Relaxed structures from a DFT study of these cases:
- interstitial Hf in HfSi2 (Cmcm)
- Hf on Si's site paired with interstitial Si in HfSi2 (Cmcm)
- Si on Hf's site in HfSi2 (Cmcm)
- Hf vacancy in HfSi2 (Cmcm)
- Si vacancy in HfSi2 (Cmcm)
- Hf on Si's site in HfSi2 (Cmcm)

They can include metastable forms and reference structures, such as a clean host or a free molecule. Learned potentials proposed many of the starting structures, and made any amorphous part.

A periodic cell (Hf37Si71), relaxed in r2SCAN:
108
Lattice="10.9682 0 0 -5.4841 7.2948 10.9243 5.4841 -7.2948 10.9243" pbc="T T T"
Si 1.829 -0.506 2.633
Si 5.491 -0.776 2.749
Si 9.134 -0.776 2.749
Hf 7.313 1.535 2.73
Hf -0.135 1.522 2.91
Hf 3.792 1.522 2.91
Hf 3.643 -1.513 4.546
Hf 10.982 -1.513 4.546
Hf 7.313 -1.562 4.56
Si 1.829 0.77 4.61
Si 5.545 0.751 4.614
Si 9.08 0.751 4.615
Si 7.313 -3.663 6.35
Si 3.646 -3.634 6.34
Si 10.979 -3.634 6.34
Si 1.829 -0.772 6.396
Si 5.491 -0.802 6.393
Si 9.134 -0.803 6.393
Hf -0.013 1.544 6.406
Hf 3.67 1.544 6.406
Hf 7.313 1.554 6.427
Si 1.829 3.632 6.392
Si -1.838 3.661 6.402
Si 5.495 3.661 6.402
Si 5.463 -3.634 8.154
Si 9.163 -3.634 8.154
Si 12.797 -3.642 8.165
Hf 7.313 -1.56 8.202
Hf 3.65 -1.534 8.195
Hf 10.976 -1.534 8.195
Si 1.829 0.79 8.211
Si 5.49 0.761 8.214
Si 9.136 0.761 8.214
Si -0.01 3.664 8.206
Si 3.667 3.664 8.206
Si 7.313 3.678 8.215
Hf 5.349 -5.773 9.832
Hf 9.276 -5.773 9.832
Si 7.312 -3.703 9.914
Hf 12.797 -5.76 10.011
Si 3.636 -3.65 9.99
Si 10.99 -3.649 9.989
Si 1.828 -0.757 10.024
Si 5.49 -0.787 10.025
Si 9.135 -0.787 10.025
Hf -0.01 1.554 10.022
Hf 3.667 1.554 10.022
Hf 7.313 1.551 10.025
Si 1.829 3.648 10.021
Si -1.837 3.672 10.023
Si 5.494 3.672 10.024
Si 0.007 6.519 9.993
Si 3.65 6.519 9.993
Si 10.948 -6.546 11.833
Si 14.645 -6.546 11.833
Hf 7.312 -5.697 11.833
Si 5.401 -3.701 11.833
Si 9.224 -3.701 11.833
Si 12.797 -3.648 11.833
Hf 3.658 -1.558 11.833
Hf 7.313 -1.632 11.833
Hf 10.967 -1.558 11.833
Si 1.829 0.794 11.833
Si 5.493 0.767 11.833
Si 9.132 0.767 11.833
Si -0.013 3.678 11.833
Si 3.671 3.678 11.833
Si 7.313 3.689 11.833
Hf -1.83 5.8 11.833
Hf 1.829 5.76 11.833
Hf 5.487 5.8 11.833
Si 1.828 -0.757 13.642
Si 5.49 -0.787 13.641
Si 9.135 -0.787 13.641
Hf -0.01 1.554 13.644
Hf 3.667 1.554 13.644
Hf 7.313 1.551 13.641
Si 1.829 3.648 13.645
Si -1.837 3.672 13.643
Si 5.494 3.672 13.643
Si 3.636 -3.65 13.677
Si 10.99 -3.65 13.676
Si 7.313 -3.703 13.752
Si 5.463 -3.634 15.512
Si 9.163 -3.634 15.512
Si 12.797 -3.642 15.501
Hf 7.313 -1.56 15.464
Hf 3.65 -1.534 15.471
Hf 10.976 -1.534 15.471
Si 1.829 0.79 15.455
Si 5.49 0.761 15.452
Si 9.136 0.761 15.452
Si -0.01 3.664 15.46
Si 3.667 3.664 15.46
Si 7.313 3.678 15.451
Hf 7.313 1.554 17.239
Si 1.828 -0.772 17.27
Si 5.491 -0.802 17.273
Si 9.134 -0.802 17.273
Hf -0.013 1.544 17.26
Hf 3.67 1.544 17.26
Hf 7.313 -1.562 19.106
Hf 3.643 -1.513 19.12
Hf 10.982 -1.513 19.12
Si 1.829 0.769 19.057
Si 5.545 0.751 19.052
Si 9.08 0.751 19.052
Si 1.829 -0.506 21.033

A periodic cell (Hf37Si71), relaxed in r2SCAN:
108
Lattice="10.9682 0 0 -5.4841 7.2948 10.9243 5.4841 -7.2948 10.9243" pbc="T T T"
Si 5.484 -0.75 2.729
Si 9.141 -0.75 2.729
Si 1.828 -0.733 2.73
Hf -0.089 1.501 2.73
Hf 3.746 1.502 2.73
Hf 7.313 1.559 2.73
Hf 3.65 -1.54 4.548
Hf 10.975 -1.54 4.548
Si 1.828 0.899 4.512
Hf 7.313 -1.549 4.552
Si 5.508 0.771 4.574
Si 9.117 0.771 4.574
Si 1.829 -0.726 6.343
Si 3.652 -3.662 6.351
Si 7.312 -3.662 6.355
Si 10.973 -3.662 6.351
Si 5.485 -0.786 6.371
Si 9.14 -0.786 6.371
Hf -0.014 1.537 6.397
Hf 3.671 1.537 6.396
Hf 7.312 1.541 6.388
Si -1.841 3.647 6.392
Si 1.829 3.63 6.404
Si 5.498 3.647 6.392
Si 12.796 -3.654 8.158
Si 5.475 -3.646 8.166
Si 9.15 -3.646 8.166
Hf 7.312 -1.555 8.18
Hf 3.639 -1.547 8.17
Hf 10.986 -1.547 8.17
Si 1.829 0.777 8.195
Si 5.481 0.777 8.192
Si 9.143 0.777 8.192
Si -0.008 3.648 8.217
Si 3.665 3.648 8.217
Si 7.312 3.641 8.225
Hf 5.47 -5.758 9.987
Hf 9.155 -5.758 9.987
Hf 12.797 -5.754 9.995
Si 7.313 -3.665 9.98
Si 3.643 -3.648 9.991
Si 10.982 -3.648 9.992
Si 1.829 -0.77 10.008
Si 5.446 -0.772 9.98
Si 9.179 -0.772 9.98
Hf -0.003 1.537 10.023
Hf 3.66 1.537 10.023
Hf 7.313 1.512 10.033
Si -1.832 3.633 10.032
Si 1.828 3.633 10.028
Si 5.489 3.633 10.032
Si 0.001 6.509 10.012
Si 3.656 6.509 10.012
Si -3.656 6.569 10.04
Hf 7.313 -1.474 11.693
Si 10.992 -6.524 11.809
Si 14.601 -6.524 11.809
Si 5.424 -3.646 11.76
Si 9.2 -3.646 11.761
Si 12.797 -3.636 11.814
Hf 3.635 -1.532 11.824
Hf 10.99 -1.532 11.823
Si 1.829 0.783 11.828
Si 7.313 3.641 11.841
Si -0.001 3.652 11.839
Si 3.658 3.652 11.839
Hf 1.828 5.746 11.832
Hf -1.834 5.755 11.836
Hf 5.491 5.755 11.836
Si 7.313 -6.396 11.871
Si 5.476 0.727 11.861
Si 9.149 0.727 11.862
Si 3.653 -3.629 13.654
Hf 7.311 -3.565 13.652
Si 10.973 -3.629 13.654
Si 5.551 -0.907 13.654
Si 9.074 -0.908 13.654
Si 1.828 -0.756 13.654
Hf 0.007 1.545 13.654
Hf 3.65 1.545 13.654
Hf 7.313 1.525 13.654
Si -1.829 3.639 13.654
Si 1.829 3.637 13.654
Si 5.486 3.639 13.654
Si 5.476 0.727 15.446
Si 9.149 0.727 15.446
Si 5.425 -3.646 15.547
Si 9.199 -3.646 15.546
Si 12.797 -3.636 15.494
Hf 3.635 -1.532 15.484
Hf 10.99 -1.532 15.484
Si 1.829 0.782 15.48
Si 7.313 3.641 15.467
Si -0.001 3.652 15.468
Si 3.658 3.652 15.468
Hf 7.313 -1.475 15.615
Si 1.828 -0.77 17.3
Si 5.446 -0.772 17.327
Si 9.179 -0.772 17.327
Hf -0.003 1.537 17.285
Hf 3.66 1.537 17.285
Hf 7.313 1.512 17.275
Hf 7.312 -1.555 19.128
Hf 3.639 -1.547 19.138
Hf 10.986 -1.547 19.138
Si 1.829 0.777 19.112
Si 5.482 0.777 19.116
Si 9.143 0.777 19.116

A periodic cell (Hf35Si73), relaxed in r2SCAN:
108
Lattice="10.9682 0 0 -5.4841 7.2948 10.9243 5.4841 -7.2948 10.9243" pbc="T T T"
Si 1.828 -0.768 2.73
Si 5.487 -0.774 2.73
Si 9.137 -0.774 2.73
Hf -0.001 1.532 2.73
Hf 3.656 1.532 2.73
Hf 7.312 1.528 2.73
Hf 3.66 -1.53 4.558
Hf 7.312 -1.543 4.557
Hf 10.964 -1.53 4.559
Si 1.828 0.779 4.554
Si 5.488 0.771 4.557
Si 9.136 0.771 4.557
Si 7.312 -3.655 6.378
Si 3.666 -3.649 6.381
Si 10.958 -3.649 6.381
Si 1.828 -0.762 6.386
Si 5.489 -0.78 6.379
Si 9.135 -0.78 6.379
Hf 0 1.535 6.374
Hf 3.656 1.535 6.374
Hf 7.312 1.538 6.384
Si -1.828 3.638 6.372
Si 1.828 3.638 6.366
Si 5.484 3.638 6.372
Si 5.489 -3.647 8.195
Si 9.135 -3.647 8.195
Si 12.796 -3.638 8.195
Hf 3.661 -1.542 8.199
Hf 7.312 -1.541 8.213
Hf 10.963 -1.542 8.199
Si 1.828 0.793 8.209
Si 5.479 0.765 8.198
Si 9.145 0.765 8.198
Si 0.005 3.648 8.19
Si 3.651 3.648 8.189
Si 7.312 3.657 8.19
Hf 5.484 -5.759 10.011
Hf 9.14 -5.759 10.011
Hf 12.796 -5.757 10.001
Si 3.656 -3.657 10.013
Si 7.312 -3.657 10.019
Si 10.968 -3.657 10.013
Si 1.828 -0.781 10.01
Si 5.471 -0.735 10.042
Si 9.153 -0.735 10.042
Hf -0.013 1.534 10.033
Hf 3.669 1.534 10.033
Hf 7.312 1.549 9.999
Si -1.818 3.646 10.004
Si 1.828 3.64 10.006
Si 5.474 3.645 10.004
Si -3.656 6.532 9.999
Si 0.005 6.515 10.006
Si 3.651 6.515 10.005
Si 7.312 -6.516 11.83
Si 10.972 -6.524 11.827
Si 14.621 -6.524 11.827
Si 5.478 -3.654 11.838
Si 9.146 -3.654 11.838
Si 12.796 -3.653 11.829
Hf 3.644 -1.563 11.84
Hf 7.312 -1.565 11.819
Hf 10.981 -1.563 11.839
Si 1.828 0.749 11.835
Si 0.007 3.647 11.828
Si 3.649 3.648 11.828
Si 7.312 3.7 11.774
Hf -1.824 5.764 11.827
Hf 1.828 5.752 11.828
Hf 5.48 5.765 11.826
Si 5.599 0.796 11.915
Si 9.025 0.795 11.915
Si 3.647 -3.671 13.654
Si 7.312 -3.666 13.654
Si 10.977 -3.671 13.654
Si 1.828 -0.796 13.654
Si 5.494 -0.785 13.654
Si 9.131 -0.786 13.654
Hf 0.012 1.535 13.654
Hf 3.644 1.536 13.654
Si 7.31 2.09 13.659
Si 1.828 3.644 13.654
Si -1.775 3.681 13.655
Si 5.43 3.683 13.655
Si 5.598 0.795 15.394
Si 9.025 0.793 15.394
Si 5.478 -3.654 15.471
Si 9.146 -3.654 15.471
Si 12.796 -3.653 15.48
Hf 3.644 -1.563 15.469
Hf 7.312 -1.565 15.49
Hf 10.981 -1.563 15.47
Si 1.828 0.749 15.473
Si 0.007 3.647 15.481
Si 3.649 3.647 15.481
Si 7.312 3.703 15.538
Si 1.828 -0.781 17.299
Si 5.471 -0.735 17.267
Si 9.153 -0.736 17.267
Hf -0.013 1.534 17.276
Hf 3.669 1.534 17.276
Hf 7.312 1.549 17.31
Hf 3.661 -1.542 19.11
Hf 7.312 -1.541 19.096
Hf 10.963 -1.542 19.111
Si 1.828 0.793 19.1
Si 5.479 0.765 19.111
Si 9.145 0.765 19.111

A periodic cell (Hf36Si73), relaxed in r2SCAN:
109
Lattice="10.9682 0 0 -5.4841 7.2948 10.9243 5.4841 -7.2948 10.9243" pbc="T T T"
Si 1.828 -0.766 2.726
Si 5.476 -0.794 2.724
Si 9.148 -0.794 2.724
Hf -0.011 1.547 2.736
Hf 3.667 1.547 2.736
Hf 7.312 1.536 2.723
Si 5.478 0.762 4.544
Si 9.145 0.762 4.544
Hf 3.656 -1.544 4.556
Hf 7.312 -1.534 4.558
Hf 10.967 -1.544 4.556
Si 1.828 0.78 4.551
Hf 7.312 1.506 6.33
Si -1.789 3.638 6.323
Si 1.828 3.643 6.328
Si 5.443 3.638 6.323
Si 3.65 -3.651 6.386
Si 10.973 -3.651 6.386
Si 7.312 -3.649 6.387
Si 1.828 -0.793 6.366
Si 5.48 -0.782 6.374
Si 9.144 -0.781 6.374
Hf 0.002 1.541 6.361
Hf 3.653 1.541 6.361
Si 7.311 3.6 7.888
Si 0.041 3.644 8.144
Si 3.614 3.644 8.144
Si 5.479 -3.63 8.197
Si 9.144 -3.63 8.197
Si 12.796 -3.639 8.196
Hf 3.659 -1.541 8.194
Hf 7.312 -1.538 8.193
Hf 10.964 -1.541 8.194
Si 1.828 0.756 8.18
Si 5.491 0.784 8.194
Si 9.133 0.784 8.194
Hf 5.474 -5.73 10.014
Hf 9.149 -5.73 10.014
Hf 12.796 -5.748 10.014
Si 3.65 -3.646 10.014
Si 7.312 -3.639 10.014
Si 10.973 -3.646 10.014
Si 1.828 -0.791 10.014
Si 5.493 -0.758 10.014
Si 9.131 -0.758 10.014
Hf 0.034 1.502 10.014
Hf 3.622 1.501 10.014
Hf 7.312 1.665 10.014
Si -1.518 3.6 10.014
Si 1.828 3.637 10.014
Si 5.173 3.599 10.014
Si 7.312 4.476 10.014
Si 0.008 6.519 10.014
Si 3.647 6.519 10.014
Si 10.969 -6.526 11.837
Si 14.623 -6.526 11.837
Si 5.479 -3.63 11.831
Si 9.144 -3.63 11.831
Si 12.796 -3.639 11.832
Hf 3.659 -1.541 11.834
Hf 7.312 -1.538 11.834
Hf 10.964 -1.541 11.834
Si 1.828 0.756 11.848
Si 5.491 0.784 11.833
Si 9.133 0.784 11.833
Hf -1.844 5.734 11.819
Hf 1.828 5.748 11.843
Hf 5.499 5.733 11.819
Si 7.312 -6.413 11.88
Si 0.041 3.644 11.884
Si 3.615 3.644 11.884
Si 7.312 3.6 12.14
Si 3.65 -3.651 13.642
Si 10.973 -3.651 13.642
Si 7.312 -3.649 13.64
Si 1.828 -0.793 13.661
Si 5.48 -0.781 13.653
Si 9.144 -0.782 13.653
Hf 0.002 1.541 13.667
Hf 3.653 1.541 13.667
Hf 7.312 1.506 13.698
Si -1.788 3.638 13.705
Si 1.828 3.643 13.7
Si 5.444 3.637 13.705
Si 5.497 -3.637 15.445
Si 9.126 -3.637 15.445
Si 12.796 -3.644 15.446
Hf 3.656 -1.544 15.472
Hf 7.312 -1.534 15.47
Hf 10.967 -1.544 15.472
Si 1.828 0.78 15.477
Si 5.478 0.763 15.484
Si 9.145 0.763 15.484
Si 0.013 3.658 15.507
Si 3.642 3.658 15.506
Si 7.312 3.65 15.506
Si 1.828 -0.766 17.302
Si 5.476 -0.794 17.303
Si 9.147 -0.794 17.303
Hf -0.011 1.547 17.291
Hf 3.667 1.547 17.291
Hf 7.312 1.536 17.305
Hf 3.64 -1.562 19.133
Hf 10.983 -1.562 19.132
Hf 7.312 -1.546 19.109
Si 5.484 0.768 19.115
Si 9.139 0.769 19.115
Si 1.827 0.882 19.072
Si 1.827 -0.504 20.938
